Relaxed structures from a DFT study of these cases:
- solid Ca(C9H10BN6)2 (C9H10BN6 has SMILES c1cnn([BH-](n2cccn2)n2cccn2)c1); molecular crystal, 4 formula units per primitive cell, hypothetical packing copied from the Sr analogue
- gaseous Ca(C9H10BN6)2 (C9H10BN6 has SMILES c1cnn([BH-](n2cccn2)n2cccn2)c1); 4 formula units per primitive cell, hypothetical packing copied from the Sr analogue

They can include metastable forms, forms that only their symmetry keeps from distorting, and reference structures, such as a clean host or a free molecule. Many lattices were held, and may come from another functional.

The crystal (Ca(C9H10BN6)2), relaxed in rev-vdW-DF2 with the lattice free:
{"group": "P2_1/c", "cell": {"a": 13.392, "b": 14.785, "c": 11.47, "beta": 96.08}, "sites": [["B", "4e", 0.0134, 0.7129, 0.1279], ["B", "4e", 0.4582, 0.5895, 0.7184], ["C", "4e", 0.0302, 0.6568, 0.3423], ["C", "4e", 0.0306, 0.5095, 0.3094], ["C", "4e", 0.0396, 0.574, 0.4], ["C", "4e", 0.1549, 0.2277, 0.9797], ["C", "4e", 0.1845, 0.7407, 0.5563], ["C", "4e", 0.1932, 0.1545, 0.5941], ["C", "4e", 0.2001, 0.6472, 0.9323], ["C", "4e", 0.226, 0.2416, 0.5678], ["C", "4e", 0.23, 0.0561, 0.2142], ["C", "4e", 0.2466, 0.7274, 0.9756], ["C", "4e", 0.2815, 0.0713, 0.3255], ["C", "4e", 0.2888, 0.5066, 0.6625], ["C", "4e", 0.2983, 0.5266, 0.3157], ["C", "4e", 0.3209, 0.5525, 0.2037], ["C", "4e", 0.3778, 0.029, 0.8577], ["C", "4e", 0.466, 0.742, 0.2835], ["C", "4e", 0.4803, 0.2379, 0.5298], ["C", "4e", 0.4968, 0.6945, 0.3855], ["Ca", "2c", 0, 0, 0.5], ["Ca", "2d", 0.5, 0, 0.5], ["H", "4e", 0.0176, 0.7132, 0.6738], ["H", "4e", 0.0319, 0.7258, 0.375], ["H", "4e", 0.0325, 0.0641, 0.8143], ["H", "4e", 0.0519, 0.5626, 0.4939], ["H", "4e", 0.1492, 0.1639, 0.9324], ["H", "4e", 0.1605, 0.087, 0.1764], ["H", "4e", 0.1896, 0.6807, 0.6115], ["H", "4e", 0.2235, 0.5999, 0.8679], ["H", "4e", 0.2272, 0.1058, 0.6575], ["H", "4e", 0.2333, 0.5461, 0.3589], ["H", "4e", 0.2621, 0.1158, 0.3953], ["H", "4e", 0.2787, 0.5962, 0.1399], ["H", "4e", 0.28, 0.538, 0.5762], ["H", "4e", 0.2918, 0.2227, 0.1077], ["H", "4e", 0.315, 0.7417, 0.451], ["H", "4e", 0.3931, 0.0647, 0.9407], ["H", "4e", 0.4399, 0.7181, 0.196], ["H", "4e", 0.4413, 0.6211, 0.621], ["H", "4e", 0.452, 0.2449, 0.4377], ["H", "4e", 0.4997, 0.1216, 0.1042], ["N", "4e", 0.0168, 0.6408, 0.2257], ["N", "4e", 0.0173, 0.5501, 0.204], ["N", "4e", 0.0847, 0.2066, 0.4562], ["N", "4e", 0.1063, 0.7013, 0.0588], ["N", "4e", 0.1082, 0.1333, 0.5265], ["N", "4e", 0.1157, 0.631, 0.9831], ["N", "4e", 0.3655, 0.0208, 0.3411], ["N", "4e", 0.3695, 0.527, 0.74], ["N", "4e", 0.408, 0.5157, 0.1788], ["N", "4e", 0.4429, 0.0343, 0.7749], ["N", "4e", 0.4709, 0.6682, 0.8079], ["N", "4e", 0.4963, 0.1551, 0.5764]]}

A free molecule (2 B, 18 C, 1 Ca, 20 H and 12 N atoms), relaxed in rev-vdW-DF2:
53
pbc="F F F"
H -3.448 -2.195 3.988
H 3.388 2.356 3.947
H -3.158 4.741 -0.4
H 3.448 2.195 -3.988
H -3.388 -2.356 -3.947
H 3.158 -4.741 0.4
H -2.889 0.443 4.593
H 0.744 2.861 4.572
H -2.735 4.129 2.261
H 2.889 -0.443 -4.593
H -0.744 -2.861 -4.572
H 2.735 -4.129 -2.261
H -2.046 -2.617 1.645
H 3.217 0.886 1.614
H -1.823 2.722 -1.733
H 2.046 2.617 -1.645
H -3.217 -0.886 -1.614
H 1.823 -2.722 1.733
H -1.579 2.405 3.697
H 1.579 -2.405 -3.697
C -2.828 -1.495 3.439
C 2.498 2.051 3.407
C -2.603 3.91 0.02
C 2.828 1.495 -3.439
C -2.498 -2.051 -3.407
C 2.603 -3.91 -0.02
C -2.559 -0.17 3.76
C 1.175 2.316 3.738
C -2.401 3.618 1.363
C 2.559 0.17 -3.76
C -1.175 -2.316 -3.738
C 2.401 -3.618 -1.363
C -2.118 -1.715 2.249
C 2.417 1.305 2.222
C -1.926 2.887 -0.662
C 2.118 1.715 -2.249
C -2.417 -1.305 -2.222
C 1.926 -2.887 0.662
N -1.741 0.344 2.81
N 0.377 1.754 2.798
N -1.651 2.493 1.451
N 1.741 -0.344 -2.81
N -0.377 -1.754 -2.798
N 1.651 -2.493 -1.451
N -1.462 -0.605 1.871
N 1.138 1.126 1.855
N -1.352 2.033 0.202
N 1.462 0.605 -1.871
N -1.138 -1.126 -1.855
N 1.352 -2.033 -0.202
B -1.171 1.783 2.742
B 1.171 -1.783 -2.742
Ca 0 0 0
